Relaxed point defects in SiO2 (C2/c)

Each is one defect in a periodic cell, named by the atoms that it adds and removes. Nearby atoms may have rearranged, and its site needn't be the most stable one. Unless it was free, the lattice is the bulk crystal's, which may come from another functional.

One interstitial Mg atom (MgO64Si32, charge +1, atomic moments summing to 0.5 μB), loosely relaxed in r2SCAN:
97
Lattice="7.0933 6.1981 -6.2056 7.0933 -6.1981 -6.2056 -7.2033 6.1981 -6.2057" pbc="T T T"
Si 4.109 7.957 -15.947
O 4.939 4.665 -15.843
O 3.364 9.26 -15.362
O 7.245 5.73 -15.336
Si 6.339 4.393 -15.096
O 2.701 4.289 -14.533
O 11.457 1.742 -13.991
O 4.284 1.465 -13.849
O 6.155 4.046 -13.524
Si 2.496 4.391 -12.935
O 5.563 6.418 -12.889
O 6.718 1.321 -12.788
Si 1.773 7.351 -12.726
O 3.329 7.87 -12.749
Si 5.169 0.9 -12.627
Si 12.169 1.233 -12.636
O 1.691 5.753 -12.598
O 1.75 0.582 -12.36
O 8.745 3.078 -12.428
O 1.603 3.172 -12.421
O 9.115 0.47 -12.292
Si 5.469 4.882 -12.321
O 3.921 4.421 -12.178
O 0.093 10.899 -12.082
Si 8.087 1.684 -11.991
Si 0.84 1.872 -11.925
Si 4.828 7.566 -11.911
O 1.12 8.035 -11.419
O 4.582 1.501 -11.26
O 11.469 1.895 -11.344
O -0.963 4.522 -10.937
O 6.197 4.575 -10.905
O 2.484 -1.424 -10.803
O 7.787 1.781 -10.41
O 4.082 8.336 -10.428
O 0.707 1.827 -10.322
Si 0.688 7.945 -9.86
O 1.455 4.666 -9.788
O 4.833 -1.491 -9.741
Si 4.301 1.784 -9.696
Si -0.109 5.049 -9.67
Si 10.578 -1.167 -9.589
O -0.263 6.662 -9.58
O 3.627 3.211 -9.47
Si 6.836 5.057 -9.505
O -0.053 9.318 -9.545
Si 3.312 -0.983 -9.424
O 10.417 0.442 -9.415
O 8.377 4.553 -9.433
O 3.745 5.876 -9.352
O 6.94 -3.092 -9.302
O 7.222 -0.477 -9.199
O 3.27 0.605 -9.213
Si 7.214 1.143 -9.053
O -1.539 1.616 -9.054
O -3.583 5.685 -9.129
Si 3.58 7.484 -9.123
Si 0.001 1.151 -9.028
Si 2.867 4.547 -9.006
Si -3.64 7.305 -8.982
Si 6.233 -1.72 -8.888
O 5.676 1.63 -8.858
O 2.002 7.794 -8.932
O -0.698 4.339 -8.342
O 2.711 -1.783 -8.189
O 6.089 4.4 -8.234
O 8.13 1.641 -7.813
O 0.774 1.682 -7.707
O 2.634 4.471 -7.407
O 5.875 -1.727 -7.325
O -4.653 4.389 -7.074
Si -0.888 4.266 -6.755
Si 2.405 -1.763 -6.592
Si 5.868 4.494 -6.638
O 6.625 -4.503 -6.456
Si 1.551 1.141 -6.396
O 3.09 1.625 -6.446
O -2.009 5.431 -6.351
O 1.47 -0.477 -6.287
O 4.986 5.812 -6.305
O -1.636 2.909 -6.24
O 5.209 3.145 -6.102
O 5.424 0.508 -6.006
Si 1.999 5.053 -6.048
Si 5.331 -1.109 -5.944
O 0.464 4.531 -5.949
Si -5.506 5.22 -5.921
O 3.786 -1.572 -5.771
Si 4.487 1.787 -5.653
Mg -3.376 3.619 -5.627
O 0.865 1.764 -5.081
O 2.772 4.518 -4.74
O 4.24 1.807 -4.054
Si 0.622 1.755 -3.488
O -0.303 0.47 -3.121
O 2.02 1.588 -2.689
Si 2.721 -1.795 -2.546

One interstitial N atom (NO64Si32, charge -3), loosely relaxed in r2SCAN:
97
Lattice="7.0933 6.1981 -6.2056 7.0933 -6.1981 -6.2056 -7.2033 6.1981 -6.2057" pbc="T T T"
O 5.01 4.685 -15.999
Si 4.202 8.004 -16.001
O 7.092 3.128 -15.472
O 7.271 5.758 -15.304
Si 6.339 4.447 -15.082
O 2.961 4.221 -14.545
O 11.542 1.738 -14.018
O 4.342 1.696 -13.939
O 5.948 4.416 -13.504
O 2.301 10.284 -13.365
O 1.521 5.688 -13.081
Si 2.457 4.416 -13.003
Si 12.319 1.248 -12.689
O 3.151 7.571 -12.726
O 2.029 0.515 -12.606
Si 5.119 1.139 -12.641
O 6.645 1.694 -12.624
O 1.666 3.144 -12.476
Si 1.502 7.261 -12.445
O 8.967 0.518 -12.259
O 8.831 3.158 -12.34
O 5.533 6.688 -12.275
Si 5.341 5.079 -12.173
Si 1.096 1.651 -12.118
O 3.785 4.664 -12.07
Si 4.53 7.958 -12.024
O 0.087 11.054 -12.028
Si 8.064 1.816 -11.894
Si 1.535 10.294 -11.931
N 1.152 8.717 -11.492
O 11.632 1.936 -11.394
O 4.451 1.772 -11.317
O 6.141 4.556 -10.853
O -0.959 4.718 -10.898
O 1.025 6.518 -10.935
O 2.501 -1.515 -10.779
O 0.784 1.717 -10.486
O 4.338 8.098 -10.416
O 7.881 1.855 -10.289
Si 0.751 7.974 -9.949
O 4.892 -1.508 -9.705
Si 4.243 1.783 -9.728
Si -0.02 5.343 -9.698
Si 10.647 -1.146 -9.62
O 1.389 4.507 -9.552
O 8.443 4.584 -9.552
Si 3.342 -1.065 -9.524
O 10.523 0.47 -9.489
Si 6.903 5.064 -9.513
O 6.988 -3.072 -9.314
O 7.243 -0.46 -9.277
O 3.287 0.544 -9.3
O -3.67 3.109 -9.289
O 3.609 3.176 -9.276
Si 0.099 1.175 -9.156
O 3.713 5.814 -9.249
O -1.461 1.624 -9.071
O -0.31 6.87 -9.146
Si 3.624 7.44 -9.119
Si 7.208 1.15 -8.993
O 5.647 1.589 -8.965
O -3.597 5.706 -8.975
Si -3.626 7.323 -8.958
O 2.112 7.917 -8.969
Si 6.275 -1.7 -8.894
Si 2.818 4.509 -8.869
O -0.796 4.51 -8.403
O 2.789 -1.746 -8.169
O 6.197 4.442 -8.206
O 0.838 1.713 -7.805
O 7.908 1.618 -7.65
O 5.95 -1.713 -7.315
O 2.633 4.503 -7.261
Si -1.062 4.452 -6.837
O 6.773 -4.575 -6.578
Si 2.467 -1.694 -6.599
Si 5.929 4.549 -6.607
Si 1.566 1.2 -6.464
O 3.111 1.664 -6.504
O -1.846 3.099 -6.383
O -1.957 5.727 -6.358
O 1.499 -0.417 -6.304
O 4.988 5.841 -6.335
O 5.458 0.584 -6.139
O 5.188 3.205 -6.127
Si 5.402 -1.031 -5.964
O 0.336 4.555 -5.985
Si 1.856 5.096 -5.99
O 3.842 -1.461 -5.778
Si 4.507 1.819 -5.702
O 0.881 1.855 -5.164
O 2.652 4.581 -4.677
O 4.247 1.715 -4.118
Si 0.649 1.791 -3.565
O -0.255 0.484 -3.238
O 2.055 1.661 -2.815
Si 2.721 -1.823 -2.492

One interstitial N atom (NO64Si32, charge -1), loosely relaxed in r2SCAN:
97
Lattice="7.0933 6.1981 -6.2056 7.0933 -6.1981 -6.2056 -7.2033 6.1981 -6.2057" pbc="T T T"
Si 4.163 7.968 -15.962
O 4.836 4.572 -15.884
O 6.946 3.058 -15.452
O 7.039 5.751 -15.214
Si 6.192 4.399 -15.02
O 2.692 4.402 -14.396
O 4.399 1.658 -14.011
O 11.508 1.655 -13.946
O 5.839 4.287 -13.449
O 6.761 1.567 -12.803
Si 2.366 4.46 -12.813
Si 12.327 1.108 -12.668
Si 5.197 1.158 -12.7
Si 1.56 7.372 -12.65
O 3.121 7.77 -12.747
O 8.902 3.076 -12.473
O 1.424 5.754 -12.523
O 1.657 3.1 -12.362
O 5.44 6.673 -12.356
O 9.073 0.449 -12.313
O 1.939 0.47 -12.256
Si 5.289 5.069 -12.16
O 0.236 10.812 -12.144
Si 8.149 1.751 -11.998
O 3.73 4.685 -11.971
Si 4.517 7.964 -11.96
Si 0.961 1.709 -11.939
O 4.583 1.849 -11.384
O 0.899 8.049 -11.35
O 11.697 1.756 -11.335
O -0.928 4.53 -10.869
O 6.136 4.588 -10.883
O 0.61 1.755 -10.36
O 7.874 1.813 -10.408
O 4.333 7.932 -10.361
O 1.757 -1.35 -10.276
Si 4.291 1.736 -9.792
O 8.529 4.676 -9.829
Si 0.664 7.977 -9.756
O 5.082 -1.445 -9.706
Si 3.431 -1.183 -9.669
O 1.416 4.585 -9.673
Si -0.131 5.039 -9.566
Si 6.98 5.08 -9.604
Si 10.507 -1.146 -9.53
O 3.366 0.462 -9.493
O 10.444 0.472 -9.42
O 10.59 3.108 -9.366
O -0.225 6.651 -9.439
O 3.559 3.086 -9.311
O -3.413 5.727 -9.253
O 7.409 -0.461 -9.14
Si 7.242 1.151 -9.079
O 3.699 5.721 -9.121
Si -3.512 7.336 -9.096
Si -0.032 1.158 -9.013
O 5.689 1.572 -8.993
Si 3.624 7.341 -9.049
O 2.077 7.811 -8.989
Si 6.405 -1.722 -8.872
O -1.562 1.674 -8.907
Si 2.794 4.408 -8.844
O -0.765 4.366 -8.25
O 6.347 4.362 -8.317
O 3.076 -1.886 -8.225
O 8.01 1.7 -7.769
O 0.831 1.678 -7.749
O -4.805 4.493 -7.406
O 6.111 -1.822 -7.278
O 2.477 4.328 -7.258
Si 2.594 -1.79 -6.711
Si -1.084 4.443 -6.668
Si 6.076 4.423 -6.725
O 6.785 -4.657 -6.572
O 3.218 1.549 -6.607
O 1.601 -0.519 -6.468
Si 1.671 1.099 -6.497
O -2.004 5.744 -6.401
O 5.106 5.692 -6.396
O 5.32 3.081 -6.281
O -1.821 3.099 -6.215
O 5.554 0.459 -6.087
Si 5.463 -1.158 -5.964
Si 1.849 5.036 -5.957
Si -5.263 5.022 -5.905
O 3.915 -1.593 -5.787
Si 4.602 1.742 -5.798
O 0.293 4.624 -5.84
O 1.051 1.73 -5.148
N -4.08 4.232 -4.945
O 2.611 4.538 -4.627
O 4.307 1.821 -4.212
Si 0.752 1.754 -3.559
O -0.212 0.493 -3.217
O 0.047 3.121 -3.131
Si 2.783 -1.716 -2.734
O 2.141 1.579 -2.749

One interstitial N atom (NO64Si32, charge +1), loosely relaxed in r2SCAN:
97
Lattice="7.0933 6.1981 -6.2056 7.0933 -6.1981 -6.2056 -7.2033 6.1981 -6.2057" pbc="T T T"
O 5.013 4.789 -16.018
Si 4.156 7.919 -15.907
O 3.417 9.275 -15.493
O 7.324 5.812 -15.401
O 6.939 3.187 -15.261
Si 6.284 4.632 -15.038
O 2.987 4.126 -14.562
O 4.34 1.665 -13.979
O 11.507 1.7 -13.921
O 5.911 4.657 -13.484
O 1.602 5.602 -13.06
Si 1.734 7.177 -13.125
O 6.763 1.608 -12.974
Si 2.556 4.29 -13.018
O 3.133 7.841 -12.813
Si 5.197 1.166 -12.716
Si 12.301 1.141 -12.629
O 1.731 3.058 -12.462
O 8.836 3.133 -12.45
O 1.835 0.471 -12.228
O 9.044 0.49 -12.249
Si 5.32 5.15 -12.081
Si 8.098 1.786 -12.04
O 3.785 4.638 -12.035
O 5.386 6.763 -12.047
O 0.242 10.752 -12.015
Si 0.93 1.777 -11.939
Si 4.44 8.049 -11.859
O 0.811 7.339 -11.636
O 4.635 1.851 -11.375
O 11.629 1.725 -11.288
O 6.158 4.546 -10.85
O -0.998 4.59 -10.856
N 1.16 8.291 -10.878
O 7.645 1.86 -10.506
O 0.637 1.941 -10.356
O 3.965 8.142 -10.316
Si 4.218 1.8 -9.809
O 4.95 -1.548 -9.675
O 8.539 4.651 -9.718
O 1.36 4.754 -9.704
Si 10.63 -1.171 -9.618
Si 3.401 -1.102 -9.586
Si 6.984 5.069 -9.562
O 3.275 0.516 -9.516
Si -0.218 5.057 -9.532
O 3.458 3.149 -9.403
O 7.083 -3.08 -9.287
O 10.405 0.432 -9.311
O -0.408 6.672 -9.298
O 7.251 -0.439 -9.246
Si 7.087 1.168 -9.181
O -3.416 5.724 -9.2
O 3.704 5.781 -9.197
Si 0.517 7.976 -9.217
Si -3.566 7.339 -9.068
Si 0.04 1.225 -9.044
Si 3.552 7.375 -8.962
Si 6.332 -1.732 -8.866
O -1.544 1.543 -8.9
O 5.565 1.61 -8.927
Si 2.749 4.493 -8.907
O 1.979 7.699 -8.621
O 2.761 -1.769 -8.266
O -0.795 4.304 -8.231
O 6.392 4.368 -8.241
O 8.014 1.729 -7.963
O 0.806 1.734 -7.724
O 6.063 -1.757 -7.275
O -4.697 4.426 -7.298
O 2.471 4.425 -7.32
Si 2.476 -1.709 -6.677
Si 6.069 4.435 -6.663
O 3.175 1.608 -6.598
Si -1.076 4.439 -6.64
O 6.74 -4.575 -6.527
O 1.523 -0.437 -6.356
Si 1.624 1.181 -6.448
O 5.132 5.725 -6.385
O -1.976 5.759 -6.367
O 5.318 3.103 -6.208
O 5.491 0.503 -6.072
O -1.873 3.16 -6.109
Si 5.403 -1.11 -5.961
Si -5.313 5.055 -5.953
Si 1.862 5.068 -5.978
O 3.857 -1.561 -5.852
Si 4.543 1.781 -5.763
O 0.317 4.618 -5.845
O 1.019 1.834 -5.112
O -4.461 4.558 -4.685
O 2.71 4.558 -4.706
O 4.245 1.851 -4.175
Si 0.706 1.757 -3.531
O -0.257 0.484 -3.227
Si 2.816 -1.74 -2.675
O 2.076 1.522 -2.707

One interstitial N atom (NO64Si32, charge +3), loosely relaxed in r2SCAN:
97
Lattice="7.0933 6.1981 -6.2056 7.0933 -6.1981 -6.2056 -7.2033 6.1981 -6.2057" pbc="T T T"
Si 4.031 7.953 -15.957
O 4.83 4.615 -15.713
O 6.982 3.044 -15.423
O 3.365 9.293 -15.408
Si 6.197 4.332 -14.957
O 7.099 5.68 -14.939
O 2.617 4.368 -14.376
O 4.428 1.792 -14.095
O 11.491 1.735 -13.975
O 5.745 3.935 -13.286
O 6.828 1.553 -12.881
Si 5.386 2.222 -12.919
Si 2.274 4.454 -12.795
O 3.116 7.718 -12.767
Si 1.524 7.365 -12.677
Si 12.204 1.199 -12.628
O 8.915 3.077 -12.505
O 1.356 5.755 -12.52
O 5.451 6.515 -12.384
O 9.041 0.37 -12.328
O 1.802 0.46 -12.277
O 1.603 3.097 -12.285
Si 8.212 1.72 -12.022
O 3.66 4.655 -11.95
Si 5.22 4.976 -11.992
Si 4.523 7.819 -12.016
Si 0.874 1.734 -11.882
O 0.071 10.872 -11.905
O 4.67 2.056 -11.51
O 0.896 8.085 -11.375
O 11.51 1.867 -11.331
O -0.918 4.57 -10.967
O 2.44 -1.608 -10.754
O 6.113 4.516 -10.757
O 7.907 1.824 -10.449
O 4.339 8.035 -10.44
O 0.642 1.641 -10.255
Si 4.348 1.859 -9.913
O 4.941 -1.526 -9.837
O 1.493 4.655 -9.757
Si 0.677 7.937 -9.781
O 3.381 0.577 -9.689
Si -0.074 5.027 -9.676
Si 3.404 -1.036 -9.582
O 8.476 4.67 -9.579
Si 10.453 -1.167 -9.496
O 10.337 0.445 -9.429
O 3.605 3.166 -9.416
Si 6.913 5.07 -9.446
O -0.226 6.624 -9.445
O 7.035 -3.082 -9.307
O 7.292 -0.468 -9.271
O 3.804 5.798 -9.239
Si 7.242 1.153 -9.139
O 5.697 1.613 -9.084
Si 3.661 7.408 -9.101
Si -0.137 1.07 -8.998
Si -3.601 7.326 -9.038
O 2.101 7.826 -9.034
Si 6.306 -1.713 -8.934
O -1.655 1.532 -8.946
Si 2.885 4.501 -8.947
O -3.466 5.711 -8.923
O -0.642 4.15 -8.409
O 2.88 -1.62 -8.197
O 6.291 4.395 -8.137
O 8.001 1.672 -7.814
O 0.545 1.845 -7.563
O 5.911 -1.747 -7.376
O 2.64 4.364 -7.355
Si -0.286 3.336 -7.09
O -4.761 4.333 -7.136
O 3.1 1.56 -6.657
Si 2.518 -1.723 -6.634
Si 5.915 4.485 -6.574
O -2.086 5.58 -6.569
O 6.671 -4.582 -6.44
O 1.444 -0.498 -6.357
O -1.668 2.865 -6.393
Si 1.607 1.094 -6.338
O 4.983 5.782 -6.292
O 5.499 0.529 -6.157
O 5.164 3.149 -6.135
Si 5.402 -1.085 -6.002
O 0.482 4.274 -6.048
N -2.639 4.773 -6.027
Si 1.982 4.961 -6.016
Si -5.474 5.061 -5.863
Si 4.495 1.745 -5.803
O 3.84 -1.473 -5.745
O 0.965 1.754 -5.048
O 2.682 4.476 -4.648
O 4.127 1.669 -4.24
Si 0.669 1.746 -3.443
O -0.304 0.483 -3.155
O 2.057 1.561 -2.641
Si 2.742 -1.763 -2.544

One interstitial N atom (NO64Si32, charge -2, atomic moments summing to 0.7 μB), loosely relaxed in r2SCAN:
97
Lattice="7.0933 6.1981 -6.2056 7.0933 -6.1981 -6.2056 -7.2033 6.1981 -6.2057" pbc="T T T"
O 4.967 4.737 -16.008
Si 4.163 7.951 -15.99
O 7.284 5.747 -15.38
Si 6.314 4.461 -15.148
O 2.891 4.179 -14.573
O 11.528 1.77 -14.007
O 4.307 1.643 -13.929
O 5.998 4.391 -13.558
Si 2.473 4.351 -12.996
O 1.619 5.683 -12.955
Si 12.288 1.195 -12.703
O 3.178 7.617 -12.699
Si 5.099 1.119 -12.624
O 6.604 1.694 -12.569
O 1.757 2.969 -12.527
Si 1.533 7.362 -12.517
O 8.794 3.146 -12.367
O 1.807 0.235 -12.28
O 8.957 0.521 -12.311
O 5.53 6.639 -12.318
Si 5.375 5.027 -12.218
O 3.839 4.547 -12.111
Si 1.022 1.602 -12.017
Si 4.581 7.931 -12.011
Si 1.662 10.829 -12.021
O 0.009 10.976 -12.001
Si 8.056 1.805 -11.897
N 1.399 8.997 -11.546
O 11.622 1.833 -11.379
O 4.353 1.71 -11.322
O 0.663 6.859 -11.178
O 6.174 4.529 -10.893
O 2.721 -1.5 -10.777
O -1.051 4.784 -10.769
O 0.731 1.811 -10.414
O 4.449 8.066 -10.406
O 7.925 1.825 -10.29
Si 0.754 8.039 -9.989
O 1.408 4.679 -9.756
Si 4.227 1.8 -9.722
O 8.499 4.63 -9.664
O 4.97 -1.496 -9.552
Si 10.594 -1.153 -9.622
Si 6.941 5.046 -9.562
Si -0.092 5.308 -9.556
Si 3.422 -1.046 -9.446
O 10.441 0.457 -9.444
O -0.122 9.304 -9.409
O 10.632 3.092 -9.32
O 3.56 3.195 -9.31
O 7.066 -3.085 -9.204
O 7.296 -0.457 -9.157
O 3.31 0.562 -9.216
O 3.726 5.826 -9.229
Si 0.052 1.164 -9.113
O -3.483 5.704 -9.116
Si 3.669 7.453 -9.134
O 2.161 7.965 -9.121
Si 7.216 1.161 -8.998
O -1.514 1.564 -9.033
O 5.666 1.629 -9.022
O -0.143 6.84 -9.034
Si -3.576 7.317 -9.025
Si 2.773 4.542 -8.927
Si 6.355 -1.716 -8.764
O -0.697 4.424 -8.296
O 6.284 4.377 -8.254
O 2.764 -1.747 -8.156
O 0.767 1.686 -7.757
O 7.912 1.672 -7.658
O -4.744 4.278 -7.263
O 2.461 4.485 -7.342
O 6.055 -1.768 -7.178
Si -1.052 4.434 -6.739
Si 5.92 4.506 -6.68
O 6.76 -4.642 -6.55
Si 2.451 -1.706 -6.584
O 3.04 1.703 -6.482
O 4.949 5.788 -6.464
Si 1.518 1.19 -6.424
O -1.989 5.705 -6.368
O 1.493 -0.425 -6.277
O -1.812 3.072 -6.35
O 5.345 0.547 -6.2
O 5.166 3.168 -6.222
Si 1.828 5.102 -6.004
Si 5.378 -1.045 -5.906
O 0.304 4.591 -5.851
O 3.832 -1.535 -5.765
Si 4.465 1.819 -5.746
O 0.845 1.845 -5.116
O 2.674 4.584 -4.728
O 4.278 1.788 -4.141
Si 0.652 1.759 -3.515
O -0.273 0.461 -3.207
O 2.066 1.535 -2.778
Si 2.776 -1.784 -2.607

One interstitial N atom (NO64Si32, atomic moments summing to 0.7 μB), loosely relaxed in r2SCAN:
97
Lattice="7.0933 6.1981 -6.2056 7.0933 -6.1981 -6.2056 -7.2033 6.1981 -6.2057" pbc="T T T"
Si 4.188 7.947 -15.963
O 4.937 4.642 -15.939
O 7.25 5.727 -15.382
Si 6.307 4.433 -15.101
O 2.789 4.341 -14.47
O 4.368 1.665 -13.978
O 11.471 1.713 -13.959
O 5.986 4.341 -13.52
Si 2.453 4.45 -12.895
O 6.731 1.562 -12.792
Si 5.174 1.149 -12.68
Si 12.289 1.166 -12.682
Si 1.568 7.319 -12.676
O 3.132 7.718 -12.72
O 1.47 5.704 -12.648
O 1.687 3.135 -12.412
O 8.849 3.094 -12.443
O 5.509 6.673 -12.415
O 9.055 0.456 -12.31
O 1.884 0.554 -12.338
Si 5.379 5.068 -12.218
O 3.819 4.666 -12.057
O 0.205 10.876 -12.094
Si 8.119 1.745 -11.99
Si 0.923 1.812 -11.974
Si 4.547 7.913 -11.965
O 4.555 1.841 -11.363
O 0.782 7.846 -11.382
O 11.676 1.81 -11.343
O 6.177 4.574 -10.904
O -0.976 4.568 -10.832
O 2.628 9.54 -10.819
O 0.648 1.822 -10.386
O 7.846 1.803 -10.402
O 4.422 7.808 -10.364
Si 4.29 1.824 -9.773
O 8.547 4.625 -9.757
Si 0.656 7.916 -9.778
O 1.382 4.654 -9.67
O 4.996 -1.51 -9.639
Si 10.58 -1.15 -9.582
Si 6.996 5.07 -9.607
Si 3.47 -1.026 -9.467
Si -0.178 5.065 -9.52
O 10.451 0.463 -9.442
O 3.327 0.571 -9.407
O 7.098 -3.082 -9.281
O -3.635 3.099 -9.309
O 3.528 3.143 -9.322
O -0.304 6.671 -9.342
O -0.027 9.301 -9.35
O -3.42 5.74 -9.216
O 7.322 -0.456 -9.131
Si 0.032 1.142 -9.061
Si 7.221 1.163 -9.066
O 3.727 5.699 -9.056
Si 3.633 7.314 -9.059
Si -3.519 7.357 -9.081
O 5.672 1.615 -8.966
O 2.068 7.707 -9.021
O -1.522 1.567 -8.946
Si 6.375 -1.735 -8.819
Si 2.746 4.442 -8.828
O 6.373 4.386 -8.29
O 2.816 -1.728 -8.189
O -0.79 4.35 -8.212
O 0.845 1.657 -7.767
O 8.033 1.704 -7.785
O 2.403 4.314 -7.255
O -4.715 4.438 -7.344
O 6.043 -1.817 -7.242
Si 6.032 4.462 -6.715
O 6.749 -4.59 -6.585
Si 2.484 -1.732 -6.61
O 3.188 1.571 -6.566
Si -1.11 4.44 -6.631
Si 1.632 1.155 -6.453
O -2.055 5.733 -6.351
O 5.09 5.746 -6.404
O 1.523 -0.46 -6.299
O 5.301 3.116 -6.261
O -1.867 3.106 -6.174
O 5.507 0.477 -6.097
Si -5.36 5.155 -6.069
Si 5.416 -1.131 -5.928
Si 1.821 5.042 -5.946
O 3.862 -1.567 -5.78
Si 4.583 1.771 -5.777
O 0.258 4.651 -5.791
O 0.998 1.856 -5.149
O 2.651 4.537 -4.658
N -4.489 4.639 -4.663
O 4.321 1.845 -4.185
Si 0.736 1.778 -3.557
O -0.18 0.48 -3.236
O 2.131 1.589 -2.766
Si 2.828 -1.739 -2.717

One interstitial N atom (NO64Si32, charge +2, atomic moments summing to 0.7 μB), loosely relaxed in r2SCAN:
97
Lattice="7.0933 6.1981 -6.2056 7.0933 -6.1981 -6.2056 -7.2033 6.1981 -6.2057" pbc="T T T"
O 4.998 4.908 -15.959
Si 4.206 7.964 -15.866
O 3.428 9.288 -15.473
O 7.347 5.795 -15.363
O 6.851 3.153 -15.335
O 3.165 6.669 -15.218
Si 6.292 4.627 -15.015
O 2.967 4.088 -14.51
O 4.362 1.648 -14.001
O 11.432 1.697 -13.892
Si 2.198 7.112 -13.775
O 5.917 4.621 -13.459
O 6.852 1.588 -13.222
O 1.747 5.747 -13.076
Si 2.521 4.317 -12.959
O 3.169 7.986 -12.882
Si 5.213 1.152 -12.748
Si 12.226 1.095 -12.618
O 8.816 3.15 -12.476
O 1.589 3.152 -12.437
O 9.09 0.479 -12.324
O 1.82 0.543 -12.239
Si 8.157 1.765 -12.116
Si 5.3 5.122 -12.059
O 3.787 4.549 -11.999
O 5.308 6.735 -12.037
O 0.243 10.819 -12.029
Si 0.874 1.814 -11.914
O 0.624 7.583 -11.76
Si 4.414 8.063 -11.834
O 4.748 1.871 -11.402
O 11.493 1.552 -11.232
N 1.046 8.294 -10.932
O 9.803 -1.524 -10.849
O -0.999 4.512 -10.843
O 6.162 4.534 -10.843
O 7.495 1.741 -10.681
O 0.655 1.939 -10.317
O 3.865 8.144 -10.313
Si 4.265 1.814 -9.834
O 4.957 -1.543 -9.67
O 8.542 4.626 -9.74
Si 3.41 -1.086 -9.609
O 3.309 0.537 -9.573
O 1.347 4.701 -9.641
Si 6.988 5.053 -9.558
Si 10.624 -1.208 -9.535
Si -0.231 4.997 -9.517
O 3.504 3.161 -9.434
O 7.068 -3.101 -9.263
O -3.411 5.742 -9.267
O -0.447 6.616 -9.328
O 7.28 -0.466 -9.248
Si 7.088 1.141 -9.248
O 3.654 5.801 -9.177
Si -3.583 7.351 -9.086
Si 0.079 1.209 -9.014
Si 6.333 -1.741 -8.856
O -1.517 1.536 -8.886
O 5.592 1.606 -8.921
Si 2.764 4.472 -8.89
Si 3.459 7.391 -8.946
Si 0.318 7.906 -8.775
O 1.892 7.715 -8.579
O 2.76 -1.733 -8.28
O 8.177 1.732 -8.191
O -0.825 4.258 -8.21
O 6.41 4.33 -8.246
O 0.811 1.731 -7.687
O 6.091 -1.731 -7.265
O 2.54 4.364 -7.287
O -4.679 4.52 -7.318
Si 2.499 -1.7 -6.69
Si 6.08 4.421 -6.674
O 3.19 1.626 -6.597
Si -1.039 4.405 -6.612
O 6.646 -4.562 -6.43
Si 1.648 1.185 -6.42
O 5.097 5.684 -6.427
O -1.895 5.765 -6.353
O 1.561 -0.433 -6.328
O 5.368 3.079 -6.187
O 5.444 0.467 -5.983
O -1.81 3.15 -6.007
Si -5.316 5.12 -5.968
Si 1.906 5.057 -5.989
O 3.876 -1.653 -5.857
Si 5.408 -1.142 -5.938
O 0.369 4.614 -5.854
Si 4.548 1.786 -5.742
O 1.042 1.83 -5.08
O -4.46 4.59 -4.713
O 4.198 1.929 -4.165
Si 0.699 1.743 -3.507
O -0.257 0.465 -3.208
Si 2.817 -1.702 -2.691
O 2.064 1.511 -2.668

One interstitial S atom (O64SSi32, charge -2), loosely relaxed in r2SCAN:
97
Lattice="7.0933 6.1981 -6.2056 7.0933 -6.1981 -6.2056 -7.2033 6.1981 -6.2057" pbc="T T T"
Si 4.189 8.045 -16.027
O 4.9 4.621 -15.771
O 7.168 5.755 -15.231
Si 6.293 4.418 -14.975
O 2.694 4.505 -14.392
O 11.575 1.69 -14.02
O 4.347 1.54 -13.913
O 6.034 4.244 -13.387
O 6.754 1.502 -12.828
Si 2.449 4.47 -12.791
O 3.328 7.338 -12.795
Si 12.359 1.149 -12.71
Si 1.703 7.291 -12.665
Si 5.203 1.07 -12.628
O 8.839 3.064 -12.454
O 1.692 3.134 -12.354
O 1.446 5.694 -12.42
O 9.118 0.466 -12.33
O 5.652 6.561 -12.253
O 1.982 0.553 -12.193
Si 8.126 1.715 -11.993
O 3.855 4.6 -12.009
Si 5.453 4.956 -12.038
Si 4.675 7.826 -12.001
O 0.119 10.893 -11.967
Si 0.977 1.764 -11.936
O 11.777 1.839 -11.393
O 1.096 8.059 -11.381
O 4.634 1.79 -11.306
O -0.974 4.551 -10.846
O 2.299 -1.455 -10.739
O 6.158 4.511 -10.693
O 7.807 1.669 -10.418
O 0.602 1.804 -10.358
O 4.272 7.984 -10.44
O 8.511 4.351 -10.009
Si 0.74 8.007 -9.803
O 4.827 -1.591 -9.668
Si 4.306 1.768 -9.724
Si 3.268 -1.081 -9.553
O 1.385 4.573 -9.615
Si -0.152 5.074 -9.558
Si 10.569 -1.089 -9.518
O 10.482 0.524 -9.52
O -0.175 6.693 -9.513
O 3.331 0.538 -9.361
Si 7.147 5.016 -9.368
O 3.558 3.124 -9.327
O -3.58 5.746 -9.263
O -0.063 9.306 -9.327
O 7.206 -0.541 -9.179
O 3.672 5.759 -9.179
Si 7.205 1.074 -9.058
Si 3.647 7.371 -9.094
Si -0.009 1.171 -9.011
Si -3.613 7.328 -9.018
O 2.111 7.86 -8.96
Si 6.213 -1.786 -8.86
O -1.553 1.645 -8.925
O 5.678 1.572 -8.886
Si 2.802 4.44 -8.848
O 2.73 -1.743 -8.181
O 6.202 4.296 -8.227
O -0.811 4.458 -8.224
O 8.096 1.529 -7.791
O 0.839 1.702 -7.734
O 5.97 -1.806 -7.259
O 2.57 4.352 -7.252
S -4.055 3.791 -6.921
O 6.828 -4.647 -6.607
Si 2.439 -1.734 -6.598
Si -1.025 4.382 -6.622
Si 5.999 4.445 -6.641
O 3.185 1.547 -6.526
Si 1.616 1.154 -6.421
O 5.047 5.748 -6.378
O 1.483 -0.455 -6.304
O -1.514 2.914 -6.177
O -1.925 5.666 -6.197
O 5.26 3.118 -6.122
Si -5.425 5.128 -6.138
O 5.514 0.489 -6.011
Si 1.929 5.052 -5.952
Si 5.384 -1.129 -5.919
O 0.386 4.618 -5.861
O 3.83 -1.533 -5.804
Si 4.551 1.76 -5.687
O 1.046 1.859 -5.099
O 2.696 4.56 -4.621
O 4.276 1.831 -4.102
Si 0.695 1.761 -3.519
O 3.548 -3.003 -3.341
O -0.205 0.452 -3.284
O -0.144 3.067 -3.104
Si 2.631 -1.738 -2.665
O 2.091 1.736 -2.696
O 1.362 -0.869 -1.743
